Relaxed surfaces of LiBiO3 (R-3)

Miller indices refer to the conventional cell with roughly a = 5.4 Å, c = 14.5 Å. A slab's termination, or an adsorbate's site, needn't be the most stable one. Unless it was free, the lattice is the bulk crystal's, which may come from another functional.

A (0001) slab (4 Bi, 4 Li and 12 O atoms), relaxed in r2SCAN:
20
Lattice="5.4578 0 0 -2.7289 4.7266 0 0 0 23.1295" pbc="T T F"
Li 0 0 7.62
O 1.917 0.051 7.973
O 4.455 1.634 7.973
O 1.815 3.041 7.973
Bi 0 3.151 8.993
Bi 2.729 1.576 9.222
O 0.916 1.722 10.276
O -1.696 3.072 10.276
O 0.78 4.659 10.276
Li 0 0 11.002
Li 0 3.151 12.128
O 1.696 0.079 12.853
O 4.542 1.429 12.853
O 1.949 3.218 12.853
Bi 2.729 1.576 13.908
Bi 0 0 14.137
O 3.643 0.11 15.156
O 1.002 1.517 15.156
O 3.541 3.1 15.156
Li 0 3.151 15.509

A (0001) slab with OH added as an adsorbate (4 Bi, 1 H, 4 Li and 13 O atoms, net moment 1 μB), relaxed in r2SCAN with the first 11 atoms held:
22
Lattice="5.4578 0 0 -2.7289 4.7266 0 0 0 23.1295" pbc="T T F"
Li 0 0 6.37
O 1.917 0.051 6.723
O 4.455 1.634 6.723
O 1.815 3.041 6.723
Bi 0 3.151 7.743
Bi 2.729 1.576 7.972
O 0.916 1.722 9.026
O -1.696 3.072 9.026
O 0.78 4.659 9.026
Li 0 0 9.752
Li 0 3.151 10.878
O 1.697 0.077 11.581
O 4.545 1.417 11.575
O 1.957 3.235 11.591
Bi 2.733 1.574 12.618
Bi 0.007 0.014 12.883
O 3.67 0.156 13.936
O 1.036 1.519 13.884
O 3.562 3.098 13.863
Li 0.044 3.143 14.495
H 4.031 1.621 15.689
O -1.108 2.503 15.959

A (0001) slab with OH added as an adsorbate (4 Bi, 1 H, 4 Li and 13 O atoms, net moment 1 μB), relaxed in r2SCAN with the first 11 atoms held:
22
Lattice="5.4578 0 0 -2.7289 4.7266 0 0 0 23.1295" pbc="T T F"
Li 0 0 6.37
O 1.917 0.051 6.723
O 4.455 1.634 6.723
O 1.815 3.041 6.723
Bi 0 3.151 7.743
Bi 2.729 1.576 7.972
O 0.916 1.722 9.026
O -1.696 3.072 9.026
O 0.78 4.659 9.026
Li 0 0 9.752
Li 0 3.151 10.878
O 1.688 0.088 11.584
O 4.545 1.427 11.591
O 1.949 3.202 11.596
Bi 2.732 1.564 12.653
Bi 2.728 4.722 12.868
O 3.658 0.107 13.89
O 3.539 3.094 13.888
O 1.03 1.46 13.957
Li 0.017 3.148 14.503
H 1.564 0.177 15.578
O -1.005 4.019 15.973

A (0001) slab with OH added as an adsorbate (4 Bi, 1 H, 4 Li and 13 O atoms, net moment 1 μB), relaxed in r2SCAN with the first 11 atoms held:
22
Lattice="5.4578 0 0 -2.7289 4.7266 0 0 0 23.1295" pbc="T T F"
Li 0 0 6.37
O 1.917 0.051 6.723
O 4.455 1.634 6.723
O 1.815 3.041 6.723
Bi 0 3.151 7.743
Bi 2.729 1.576 7.972
O 0.916 1.722 9.026
O -1.696 3.072 9.026
O 0.78 4.659 9.026
Li 0 0 9.752
Li 0 3.151 10.878
O 1.965 3.29 11.548
O 1.666 0.025 11.56
O 4.553 1.457 11.569
Bi 2.678 1.574 12.422
Bi -0.033 0.098 13.009
O 1.144 1.743 13.839
O -1.591 2.97 13.93
O 3.487 0.268 13.974
Li 0.202 3.239 14.454
H 3.555 1.568 15.116
O 3.738 2.531 15.303

A (0001) slab with OH added as an adsorbate (4 Bi, 1 H, 4 Li and 13 O atoms, net moment 1 μB), relaxed in r2SCAN with the first 11 atoms held:
22
Lattice="5.4578 0 0 -2.7289 4.7266 0 0 0 23.1295" pbc="T T F"
Li 0 0 6.37
O 1.917 0.051 6.723
O 4.455 1.634 6.723
O 1.815 3.041 6.723
Bi 0 3.151 7.743
Bi 2.729 1.576 7.972
O 0.916 1.722 9.026
O -1.696 3.072 9.026
O 0.78 4.659 9.026
Li 0 0 9.752
Li 0 3.151 10.878
O 1.663 0.009 11.606
O -0.813 1.444 11.596
O 1.865 3.286 11.585
Bi 2.805 1.588 12.597
Bi 2.721 4.686 12.862
O 3.736 0.178 14.05
O 3.55 3.19 13.98
O 0.754 1.631 14.116
Li -0.07 3.356 14.528
H 4.798 1.107 15.279
O 0.215 1.527 15.478

A (0001) slab (4 Bi, 4 Li and 12 O atoms), relaxed in HSE06+D4 with the first 11 atoms held:
20
Lattice="5.4578 0 0 -2.7289 4.7266 0 0 0 23.1295" pbc="T T F"
Li 0 0 6.37
O 1.917 0.051 6.723
O 4.455 1.634 6.723
O 1.815 3.041 6.723
Bi 0 3.151 7.743
Bi 2.729 1.576 7.972
O 0.916 1.722 9.026
O -1.696 3.072 9.026
O 0.78 4.659 9.026
Li 0 0 9.752
Li 0 3.151 10.878
O 1.696 0.087 11.576
O 4.534 1.425 11.576
O 1.956 3.214 11.576
Bi 2.729 1.576 12.605
Bi 0 0 12.829
O 3.647 0.109 13.824
O 1 1.514 13.824
O 3.54 3.104 13.824
Li 0 3.151 14.161

A (0001) slab with OH added as an adsorbate (4 Bi, 1 H, 4 Li and 13 O atoms, net moment 1 μB), relaxed in HSE06+D4 with the first 11 atoms held:
22
Lattice="5.4578 0 0 -2.7289 4.7266 0 0 0 23.1295" pbc="T T F"
Li 0 0 6.37
O 1.917 0.051 6.723
O 4.455 1.634 6.723
O 1.815 3.041 6.723
Bi 0 3.151 7.743
Bi 2.729 1.576 7.972
O 0.916 1.722 9.026
O -1.696 3.072 9.026
O 0.78 4.659 9.026
Li 0 0 9.752
Li 0 3.151 10.878
O 1.703 0.082 11.558
O 4.537 1.41 11.551
O 1.96 3.228 11.564
Bi 2.733 1.575 12.57
Bi 0.009 0.008 12.823
O 1.032 1.51 13.8
O 3.546 3.101 13.788
O 3.682 0.163 13.868
Li 0.041 3.141 14.387
H 4.085 1.558 15.575
O -1.049 2.418 15.903
